Relaxed structures: Ni on InGaAs2(001)

The contact is strained to fit the semiconductor's face, in one or more orientations, and the learned potential PET-MAD chose the terminations. DFT then relaxed each cell, with the semiconductor's middle held.

A periodic cell with two interfaces (As54Ga26In24Ni121), relaxed in r2SCAN:
225
Lattice="8.3083 0 0 0 12.4624 0 -2.3558 -3.1951 37.191" pbc="T T T"
As 2.077 0 0
As 6.231 0 0
As 2.077 4.154 0
As 6.231 4.154 0
As 2.077 8.308 0
As 6.231 8.308 0
In 2.077 2.077 1.597
In 6.231 2.077 1.597
In 2.077 6.231 1.597
In 6.231 6.231 1.597
In 2.077 10.385 1.597
In 6.231 10.385 1.597
As 0 2.077 3.195
As 4.154 2.077 3.195
As 0 6.231 3.195
As 4.154 6.231 3.195
As 0 10.385 3.195
As 4.154 10.385 3.195
Ga 0 0 4.557
Ga 4.154 0 4.557
Ga 0 4.154 4.557
Ga 4.154 4.154 4.557
Ga 0 8.308 4.557
Ga 4.154 8.308 4.557
As 2.079 -0.029 5.92
As 6.22 0.026 5.912
As 6.244 4.145 5.915
As 2.072 4.157 5.922
As 2.081 8.313 5.909
As 6.218 8.283 5.916
In 2.074 2.054 7.498
In 6.283 2.088 7.544
In 6.277 6.2 7.534
In 2.088 6.251 7.516
In 2.046 10.361 7.543
In 6.071 10.394 7.461
As -0.131 10.356 9.002
As 4.162 2.143 9.082
As 4.178 6.233 9.096
As 0.037 6.285 9.144
As 0.042 2.022 9.17
As 4.088 10.383 9.208
Ga -0.143 -0.124 10.515
Ga 4.256 0.089 10.456
Ga 0.44 4.174 10.458
Ga 3.843 4.192 10.528
Ga 4.576 8.266 10.528
Ga -0.424 8.386 10.543
As 1.343 10.364 11.795
Ga 6.209 0.176 12.054
As 6.301 2.827 12.136
Ni 2.115 4.183 12.06
As 6.273 5.689 12.118
Ni 6.257 7.97 12.098
As 2.178 1.722 12.17
As 2.179 6.621 12.177
Ni 3.941 0.285 12.878
Ni -0.229 4.201 12.869
Ni 3.971 8.001 12.926
Ni -0.135 -0.785 12.958
Ni -0.098 1.673 12.997
Ni 4.062 2.933 12.971
Ni 4.066 5.42 12.986
Ni -0.081 6.711 13.017
Ni -0.168 9.156 13.006
As 4.027 10.369 13.179
Ni 5.882 -0.862 14.145
Ni 1.724 0.428 14.117
Ni 5.881 1.617 14.098
Ni 1.714 2.95 14.141
Ni 5.893 4.176 14.101
Ni 1.708 5.4 14.143
Ni 1.729 7.923 14.122
Ni 5.891 9.16 14.136
Ni 1.758 10.406 14.066
Ni 5.872 6.705 14.168
Ni -0.538 0.414 15.101
Ni 3.622 1.662 15.091
Ni -0.544 2.922 15.102
Ni 3.604 4.168 15.101
Ni -0.542 5.421 15.108
Ni 3.613 6.674 15.117
Ni -0.541 7.921 15.117
Ni -0.538 10.396 15.098
Ni 3.597 -0.796 15.168
Ni 3.596 9.131 15.174
Ni 5.459 2.917 16.149
Ni 1.31 -0.825 16.168
Ni 5.468 0.427 16.17
Ni 1.308 1.665 16.16
Ni 1.3 4.174 16.178
Ni 5.457 5.406 16.162
Ni 1.303 6.673 16.172
Ni 5.46 7.914 16.196
Ni 1.309 9.163 16.171
Ni 5.463 10.387 16.204
Ni -0.968 -0.822 17.166
Ni 3.177 0.445 17.193
Ni -0.976 1.676 17.169
Ni 3.176 2.92 17.167
Ni -0.976 4.167 17.159
Ni 3.177 5.41 17.169
Ni -0.982 6.661 17.184
Ni 3.168 7.89 17.207
Ni -0.972 9.15 17.177
Ni 3.17 10.399 17.208
Ni 5.051 -0.82 18.233
Ni 0.894 0.423 18.234
Ni 5.051 1.678 18.219
Ni 0.902 2.916 18.212
Ni 5.047 4.164 18.22
Ni 0.89 5.424 18.232
Ni 5.05 6.658 18.224
Ni 0.893 7.915 18.237
Ni 0.892 10.395 18.239
Ni 5.041 9.149 18.26
Ni 6.942 0.43 19.238
Ni 6.941 2.923 19.231
Ni 2.784 4.176 19.25
Ni 6.94 5.409 19.244
Ni 6.936 10.39 19.248
Ni 2.777 -0.816 19.258
Ni 2.784 1.673 19.255
Ni 2.779 6.651 19.26
Ni 6.936 7.911 19.255
Ni 2.781 9.149 19.263
Ni 0.499 -0.828 20.312
Ni 4.671 0.421 20.28
Ni 0.514 1.674 20.283
Ni 4.661 2.924 20.294
Ni 0.513 4.173 20.285
Ni 4.672 5.416 20.288
Ni 0.501 6.672 20.309
Ni 4.657 7.891 20.32
Ni 0.511 9.155 20.321
Ni 4.66 10.396 20.314
Ni 6.54 -0.831 21.299
Ni 2.377 0.418 21.324
Ni 6.544 1.688 21.294
Ni 2.384 2.927 21.307
Ni 6.546 4.155 21.302
Ni 2.387 5.421 21.328
Ni 6.539 6.667 21.31
Ni 2.379 7.89 21.324
Ni 6.546 9.15 21.334
Ni 2.381 10.404 21.325
Ni 4.234 1.648 22.332
Ni 0.121 2.926 22.338
Ni 4.231 -0.824 22.378
Ni 0.079 0.437 22.353
Ni 4.235 4.181 22.361
Ni 0.088 5.421 22.355
Ni 4.234 6.644 22.406
Ni 0.085 7.915 22.414
Ni 4.236 9.142 22.367
Ni 0.079 10.401 22.424
Ni 6.09 0.42 23.281
Ni 6.08 5.414 23.307
Ni 1.938 9.149 23.318
Ni 1.961 -0.833 23.403
Ni 1.994 1.703 23.375
Ni 6.129 2.912 23.354
Ni 2.005 4.147 23.392
Ni 1.995 6.667 23.41
Ni 6.149 7.894 23.385
Ni 6.156 10.421 23.386
Ga 3.905 2.866 24.396
Ni -0.327 4.139 24.438
Ni 3.845 -2.071 24.474
Ni -0.356 -0.716 24.498
Ni -0.317 1.748 24.468
Ni -0.322 6.65 24.488
Ni 3.856 7.865 24.505
Ni 3.872 0.4 24.626
Ni -0.197 9.201 24.836
Ni 3.901 5.309 24.891
As 1.524 0.527 25.292
As 1.483 5.366 25.291
As 5.688 9.165 25.267
As 6.116 0.664 25.51
As 6.262 5.374 25.535
As 2.168 9.151 25.535
Ni 6.078 2.995 25.865
In 0.171 2.986 26.726
In -0.33 -1.552 26.906
In 3.832 -1.055 26.856
In 3.819 6.976 26.942
In -0.332 7.539 26.916
In 3.891 3.677 27.076
As 6.165 3.05 28.404
As 5.907 -1.168 28.54
As 1.767 -1.147 28.537
As 1.903 3.035 28.628
As 1.739 7.189 28.577
As 5.914 7.252 28.573
Ga 5.969 0.969 29.809
Ga 5.992 5.122 29.834
Ga 1.817 0.884 29.94
Ga 1.796 9.264 29.921
Ga 1.766 5.156 29.965
Ga 5.89 9.28 29.967
As 3.905 5.108 31.246
As -0.288 0.968 31.25
As 3.917 0.959 31.251
As -0.305 5.108 31.29
As -0.297 9.27 31.276
As 3.836 9.267 31.313
In -0.279 -1.118 32.868
In 3.875 -1.118 32.868
In -0.279 3.036 32.868
In 3.875 3.036 32.868
In -0.279 7.19 32.868
In 3.875 7.19 32.868
As 1.798 -1.118 34.465
As 5.952 -1.118 34.465
As 1.798 3.036 34.465
As 5.952 3.036 34.465
As 1.798 7.19 34.465
As 5.952 7.19 34.465
Ga 1.798 0.959 35.828
Ga 5.952 0.959 35.828
Ga 1.798 5.113 35.828
Ga 5.952 5.113 35.828
Ga 1.798 9.267 35.828
Ga 5.952 9.267 35.828

A periodic cell with two interfaces (As27Ga12In12Ni59), relaxed in r2SCAN:
110
Lattice="4.1541 4.1541 0 -8.3083 4.1541 0 -3.4163 -0.0102 36.2834" pbc="T T T"
As -6.231 4.154 0
As -2.077 4.154 0
As 2.077 4.154 0
In -2.077 2.077 1.597
In -6.231 6.231 1.597
In -2.077 6.231 1.597
As -4.154 2.077 3.195
As 0 2.077 3.195
As -4.154 6.231 3.195
Ga -8.308 4.154 4.557
Ga -4.154 4.154 4.557
Ga 0 4.154 4.557
As -6.232 4.121 5.94
As -2.074 4.148 5.917
As 2.071 4.192 5.901
In -6.231 6.264 7.447
In -2.147 2.089 7.535
In -2.064 6.182 7.564
As 0.001 2.125 9.037
As -4.195 6.083 9.049
As -4.17 2.009 9.223
Ga -4.646 4.124 10.579
Ga -7.835 4.48 10.621
Ga 0.005 3.95 10.7
Ni -4.169 6.472 11.312
Ni -3.999 2.016 11.638
As -6.348 6.572 11.834
As -1.65 1.941 12.016
As -2.155 6.003 12.097
Ni -6.273 4.302 12.5
Ni -1.214 4.102 12.804
Ni -8.792 4.244 12.834
Ni -3.753 4.3 12.819
Ni 1.189 4.266 12.909
Ni -5.1 2.386 13.949
Ni -3.494 6.541 13.932
Ni -0.128 2.293 13.963
Ni -2.702 2.378 13.991
Ni -5.936 6.475 14.028
Ni -7.348 4.583 14.915
Ni -1.563 0.45 14.993
Ni -4.873 4.595 14.961
Ni -2.4 4.617 14.953
Ni 0.083 4.604 14.999
Ni -6.304 2.719 16.002
Ni -1.321 2.728 16.002
Ni 1.175 2.719 16.026
Ni -4.621 6.875 16.035
Ni -3.824 2.716 16.052
Ni -8.544 4.977 17.036
Ni -6.063 4.978 17.041
Ni -3.572 4.977 17.048
Ni -2.741 0.824 17.064
Ni -1.081 4.981 17.058
Ni -7.479 3.082 18.096
Ni -5 3.076 18.086
Ni -2.488 3.074 18.071
Ni -0.001 3.073 18.074
Ni -5.818 7.232 18.091
Ni -3.925 1.176 19.137
Ni -1.428 1.176 19.146
Ni -7.255 5.334 19.141
Ni -4.763 5.334 19.143
Ni -2.274 5.328 19.129
Ni -6.17 3.435 20.137
Ni -3.658 3.424 20.124
Ni -1.174 3.436 20.128
Ni -8.667 3.439 20.175
Ni 1.303 3.432 20.162
Ni -2.617 1.534 21.233
Ni -5.943 5.715 21.23
Ni -3.438 5.708 21.219
Ni -0.954 5.691 21.2
Ni -8.449 5.714 21.258
Ni -4.831 3.815 22.134
Ni -2.324 3.732 22.192
Ni -7.309 3.823 22.209
Ni 0.103 3.79 22.211
Ni -5.694 7.951 22.255
Ni -2.108 6.094 23.286
Ni -3.822 1.972 23.353
Ni -7.067 6.106 23.378
Ni -4.573 6.132 23.376
Ni -1.278 1.733 23.527
As -3.436 4.199 24.17
Ni -5.775 4.128 24.316
Ni -1.105 4.165 24.328
As 1.228 4.168 24.281
As -8.102 4.119 24.355
In -5.475 2.079 25.935
In -5.535 6.05 25.979
In -1.303 2.387 26.111
As -3.433 2.076 27.643
As -3.417 6.216 27.607
As -7.539 6.226 27.696
Ga -7.569 4.115 28.997
Ga -3.42 4.157 28.995
Ga 0.758 4.164 29.022
As -9.634 4.147 30.375
As -5.493 4.141 30.369
As -1.338 4.148 30.367
In -5.493 2.067 31.961
In -1.339 2.067 31.961
In -5.493 6.221 31.961
As -3.416 2.067 33.558
As -7.57 6.221 33.558
As -3.416 6.221 33.558
Ga -7.57 4.144 34.921
Ga -3.416 4.144 34.921
Ga 0.738 4.144 34.921

A periodic cell with two interfaces (As32Ga16In16Ni85), relaxed in r2SCAN:
149
Lattice="-8.3083 0 0 -4.1541 -8.3083 0 1.815 1.7972 35.5606" pbc="T T T"
As -6.231 -4.154 0
As -2.077 -4.154 0
As -6.231 0 0
As -2.077 0 0
In -10.385 -6.231 1.597
In -6.231 -6.231 1.597
In -6.231 -2.077 1.597
In -2.077 -2.077 1.597
As -8.308 -6.231 3.195
As -4.154 -6.231 3.195
As -8.308 -2.077 3.195
As -4.154 -2.077 3.195
Ga -8.308 -4.154 4.557
Ga -4.154 -4.154 4.557
Ga -4.154 0 4.557
Ga 0 0 4.557
As -2.059 -4.202 5.907
As -6.243 -4.145 5.876
As -6.207 0.016 5.968
As -2.098 0.017 5.954
In -2.589 -2.113 7.442
In -6.806 -6.175 7.491
In -5.824 -2.104 7.499
In -9.747 -6.226 7.598
As -3.957 -5.827 8.986
Ni -4.168 -3.329 9.13
As -8.558 -2.265 9.131
Ga -1.977 -4.318 9.925
Ga -6.386 -4.604 9.984
Ni -6.371 -2.169 10.004
Ni -2.309 -1.496 10.038
As -6.567 -7.439 10.104
Ga -6.456 0.245 10.056
Ni -4.3 -7.108 10.995
Ni -8.407 -5.971 11.047
Ni -8.333 -3.58 11.062
Ni -4.286 -0.072 11.098
Ni -4.13 -4.728 11.152
As -4.23 -2.36 11.219
Ni -8.35 -1.157 11.153
Ni -6.168 -5.947 12.143
Ni -10.311 -7.113 12.223
Ni -6.124 -3.557 12.22
Ni -1.954 -0.056 12.222
Ni -10.218 -4.795 12.261
Ni -1.945 -2.433 12.253
Ni -6.166 -1.169 12.251
Ni -3.891 -5.949 13.234
Ni -8.027 -4.769 13.238
Ni -8.045 -7.136 13.25
Ni -3.852 -3.595 13.3
Ni -8.021 -2.389 13.255
Ni -3.867 -1.197 13.308
Ni 0.257 0.009 13.257
Ni -5.775 -7.144 14.301
Ni -5.765 -4.773 14.302
Ni -1.596 -3.583 14.345
Ni -1.599 -1.216 14.345
Ni -5.769 -0.009 14.333
Ni -9.918 -5.955 14.352
Ni -5.763 -2.389 14.355
Ni -3.507 -7.135 15.379
Ni -7.653 -5.956 15.371
Ni -3.504 -4.774 15.393
Ni -7.657 -3.588 15.359
Ni -3.494 -2.395 15.39
Ni -7.653 -1.202 15.374
Ni -3.501 -0.01 15.393
Ni -5.407 -5.956 16.436
Ni -5.404 -3.582 16.439
Ni -5.401 -1.203 16.446
Ni -1.246 -0.018 16.434
Ni -9.554 -7.141 16.459
Ni -9.558 -4.768 16.453
Ni -1.244 -2.394 16.461
Ni -7.307 -7.141 17.512
Ni -3.157 -5.958 17.497
Ni -7.314 -4.772 17.488
Ni -3.16 -3.576 17.497
Ni -7.314 -2.392 17.486
Ni -3.155 -1.203 17.492
Ni -7.315 -0.016 17.497
Ni -5.056 -7.138 18.569
Ni -9.208 -5.956 18.573
Ni -5.061 -4.766 18.561
Ni -9.221 -3.58 18.567
Ni -5.06 -2.394 18.563
Ni -0.904 -1.198 18.57
Ni -5.043 -0.022 18.582
Ni -11.098 -7.144 19.611
Ni -6.941 -5.963 19.617
Ni -2.81 -4.774 19.595
Ni -6.977 -3.587 19.588
Ni -2.81 -2.387 19.615
Ni -6.943 -1.203 19.594
Ni -2.784 -0.035 19.634
Ni -8.811 -7.136 20.701
Ni -4.678 -5.958 20.699
Ni -8.841 -4.769 20.679
Ni -4.722 -3.574 20.683
Ni -8.844 -2.386 20.673
Ni -4.671 -1.215 20.714
Ni -0.524 -0.017 20.7
Ni -6.57 -2.389 21.639
Ni -6.564 -7.177 21.728
Ni -2.424 -5.93 21.716
Ni -6.629 -4.749 21.718
Ni -6.574 -0.028 21.715
Ga -2.524 -3.61 21.774
Ni -2.468 -1.208 21.795
Ni -4.441 -4.777 22.787
Ni -8.542 -3.556 22.842
Ni -0.146 -1.167 22.842
Ni -4.381 -0.006 22.81
Ni -8.41 -5.912 22.937
Ni -4.239 -7.146 22.951
Ni -4.38 -2.371 23.288
As -10.294 -6.993 23.705
As -6.17 -6.104 23.71
As -6.725 -2.388 23.859
As -1.966 -2.209 23.871
In -8.577 -4.571 25.218
In -0.254 -0.13 25.246
In -4.393 -4.15 25.271
In -4.43 -0.595 25.306
As -2.325 -4.465 26.894
As -6.501 -4.416 26.903
As -6.512 -0.304 26.94
As -2.335 -0.237 26.898
Ga -10.648 -6.527 28.287
Ga -6.497 -6.477 28.282
Ga -6.531 -2.372 28.303
Ga -2.324 -2.352 28.251
As -8.571 -6.505 29.642
As -4.419 -6.514 29.639
As -4.414 -2.358 29.62
As -8.593 -2.359 29.654
In -8.57 -4.434 31.238
In -4.416 -4.434 31.238
In -4.416 -0.28 31.238
In -0.262 -0.28 31.238
As -6.493 -4.434 32.835
As -2.339 -4.434 32.835
As -6.493 -0.28 32.835
As -2.339 -0.28 32.835
Ga -10.647 -6.511 34.198
Ga -6.493 -6.511 34.198
Ga -6.493 -2.357 34.198
Ga -2.339 -2.357 34.198

A periodic cell with two interfaces (As55Ga25In24Ni127), relaxed in r2SCAN:
231
Lattice="8.3083 0 0 0 12.4624 0 2.2125 -5.4297 37.6149" pbc="T T T"
As 2.077 0 0
As 6.231 0 0
As 2.077 4.154 0
As 6.231 4.154 0
As 2.077 8.308 0
As 6.231 8.308 0
In 2.077 2.077 1.597
In 6.231 2.077 1.597
In 2.077 6.231 1.597
In 6.231 6.231 1.597
In 2.077 10.385 1.597
In 6.231 10.385 1.597
As 4.154 2.077 3.195
As 8.308 2.077 3.195
As 4.154 6.231 3.195
As 8.308 6.231 3.195
As 4.154 10.385 3.195
As 8.308 10.385 3.195
Ga 4.154 0 4.557
Ga 8.308 0 4.557
Ga 4.154 4.154 4.557
Ga 8.308 4.154 4.557
Ga 4.154 8.308 4.557
Ga 8.308 8.308 4.557
As 2.067 0.021 5.86
As 2.079 4.111 5.917
As 2.076 8.211 5.859
As 6.253 8.388 5.922
As 6.217 -0.005 5.983
As 6.232 4.163 5.966
In 2.046 10.343 7.303
In 2.004 2.039 7.524
In 2.08 6.162 7.527
In 6.416 6.307 7.487
In 6.241 2.091 7.602
In 6.17 10.399 7.671
As 4.239 6.696 8.908
As 8.45 10.259 9.051
As 3.9 10.407 9.106
As 4.057 1.938 9.161
As 8.306 2.031 9.221
As 8.401 6.164 9.222
Ga 8.809 -0.144 10.437
Ga 3.533 -0.031 10.533
Ga 8.773 4.094 10.625
Ga 8.792 8.213 10.602
Ga 3.495 8.412 10.637
As 3.025 3.551 10.819
Ga 4.623 5.606 10.963
As 6.202 9.076 11.145
As 6.13 -0.538 11.179
Ni 1.993 0.314 12.345
Ni 1.913 8.042 12.498
Ni 8.097 -0.715 12.738
Ni 3.945 1.832 12.665
Ni 1.845 3.05 12.743
Ni 4.173 -0.629 12.802
Ni 8.052 4.235 12.834
Ni 3.922 4.34 12.832
Ni 6.051 5.546 12.837
Ni 1.829 5.562 12.836
Ni 8.125 6.743 12.837
Ni 8.111 9.191 12.755
Ni 4.011 9.284 12.833
Ni 6.198 0.872 12.933
As 5.945 3.171 12.867
Ni 3.925 6.829 12.857
As 1.894 10.481 12.891
Ni 6.106 10.472 12.938
As 8.435 1.613 12.992
Ni 6.033 7.901 13.008
Ni 8.759 -1.984 14.844
Ni 2.579 -0.702 14.794
Ni 2.557 1.764 14.77
Ni 2.532 4.294 14.846
Ni 2.525 6.773 14.818
Ni 8.777 7.986 14.813
Ni 2.556 9.22 14.838
Ni 4.641 -1.95 14.879
Ni 6.697 -0.692 14.893
Ni 8.804 0.49 14.931
Ni 4.634 0.578 14.853
Ni 4.603 3.034 14.864
Ni 8.808 3.038 14.904
Ni 6.7 4.296 14.912
Ni 8.778 5.515 14.867
Ni 4.61 5.556 14.871
Ni 6.721 6.737 14.938
Ni 4.612 8.013 14.927
Ni 6.705 9.238 14.919
Ni 6.733 1.824 15.01
Ni 3.193 0.541 16.837
Ni 1.128 9.247 16.849
Ni 3.196 -1.965 16.86
Ni 7.358 -1.955 16.887
Ni 1.137 -0.745 16.882
Ni 5.272 -0.695 16.87
Ni 7.369 0.527 16.928
Ni 1.128 1.779 16.882
Ni 5.275 1.798 16.9
Ni 3.184 3.03 16.855
Ni 7.373 3.054 16.942
Ni 1.133 4.292 16.896
Ni 5.273 4.276 16.882
Ni 3.199 5.524 16.867
Ni 7.373 5.52 16.927
Ni 1.13 6.774 16.881
Ni 5.288 6.76 16.905
Ni 3.197 8.001 16.888
Ni 7.372 8.013 16.913
Ni 5.279 9.262 16.896
Ni 1.793 -1.971 18.894
Ni 5.939 -1.955 18.882
Ni 3.855 -0.712 18.862
Ni 8.027 -0.717 18.907
Ni 1.785 0.528 18.872
Ni 5.94 0.54 18.887
Ni 3.855 1.783 18.864
Ni 8.023 1.792 18.916
Ni 1.783 3.034 18.896
Ni 5.934 3.043 18.905
Ni 3.853 4.282 18.881
Ni 8.023 4.282 18.929
Ni 1.784 5.535 18.904
Ni 5.939 5.518 18.912
Ni 3.859 6.77 18.898
Ni 8.021 6.77 18.929
Ni 1.787 8.02 18.9
Ni 5.941 8.018 18.899
Ni 3.862 9.261 18.891
Ni 8.027 9.262 18.898
Ni 4.521 -1.95 20.89
Ni 8.687 -1.957 20.912
Ni 2.441 -0.717 20.893
Ni 6.595 -0.716 20.876
Ni 4.524 0.538 20.865
Ni 8.681 0.538 20.907
Ni 2.437 1.777 20.872
Ni 6.596 1.807 20.895
Ni 4.509 3.03 20.874
Ni 8.68 3.038 20.946
Ni 2.439 4.301 20.908
Ni 6.601 4.274 20.931
Ni 4.513 5.526 20.908
Ni 8.67 5.523 20.935
Ni 2.446 6.769 20.935
Ni 6.595 6.786 20.925
Ni 4.53 8.014 20.905
Ni 8.688 8.015 20.927
Ni 2.456 9.259 20.927
Ni 6.606 9.257 20.9
Ni 7.228 0.538 22.83
Ni 3.07 3.026 22.841
Ni 5.195 -3.204 22.909
Ni 7.259 -1.961 22.884
Ni 3.107 -1.923 22.931
Ni 5.178 -0.696 22.897
Ni 3.104 0.53 22.851
Ni 5.159 1.782 22.901
Ni 5.148 4.261 22.894
Ni 7.243 5.562 22.926
Ni 5.18 6.748 22.936
Ni 9.34 6.747 22.947
Ni 3.153 8.007 22.942
Ni 9.365 -3.183 22.951
Ni 9.319 -0.697 22.99
Ni 9.332 1.771 22.953
Ni 7.244 3.025 23.035
Ni 9.357 4.268 22.957
Ni 3.129 5.511 23.006
Ni 7.289 8.026 22.95
As 8.322 0.686 24.836
As 3.007 1.737 24.836
As 5.899 -1.8 24.916
As 7.97 4.576 24.89
As 1.774 7.841 24.866
Ni 3.852 -3.054 24.973
Ni 7.994 -3.063 24.976
As 1.635 -1.628 25.047
Ni 5.972 0.547 24.988
As 5.669 2.902 24.962
Ni 3.651 4.005 24.975
Ni 5.793 5.343 25.003
Ga 5.934 7.867 24.983
Ni 3.718 -0.53 25.051
Ni 1.777 5.457 25.066
Ni 3.839 6.861 25.234
Ni 9.366 2.818 25.261
Ni 8.028 6.895 25.416
In 4.172 5.239 27.195
In 4.496 0.481 27.27
In 4.104 -3.836 27.356
In 8.201 -3.766 27.399
In 8.647 1.705 27.466
In 8.513 5.468 27.552
As 2.049 -3.419 28.945
As 2.37 0.793 28.903
As 6.523 0.862 28.911
As 6.279 4.961 28.897
As 6.175 -3.371 28.994
As 2.291 4.949 29.044
Ga 2.202 -1.291 30.269
Ga 6.389 -1.248 30.304
Ga 6.369 2.911 30.311
Ga 6.293 7.001 30.337
Ga 2.29 2.824 30.353
Ga 2.171 7.029 30.393
As 4.286 -1.27 31.661
As 8.456 -1.279 31.676
As 4.335 2.881 31.719
As 8.472 2.879 31.672
As 4.251 7.033 31.729
As 8.38 7.026 31.706
In 4.29 -3.353 33.292
In 8.444 -3.353 33.292
In 4.29 0.802 33.292
In 8.444 0.802 33.292
In 4.29 4.956 33.292
In 8.444 4.956 33.292
As 2.213 -3.353 34.889
As 6.367 -3.353 34.889
As 2.213 0.802 34.889
As 6.367 0.802 34.889
As 2.213 4.956 34.889
As 6.367 4.956 34.889
Ga 2.213 -1.276 36.252
Ga 6.367 -1.276 36.252
Ga 2.213 2.879 36.252
Ga 6.367 2.879 36.252
Ga 2.213 7.033 36.252
Ga 6.367 7.033 36.252
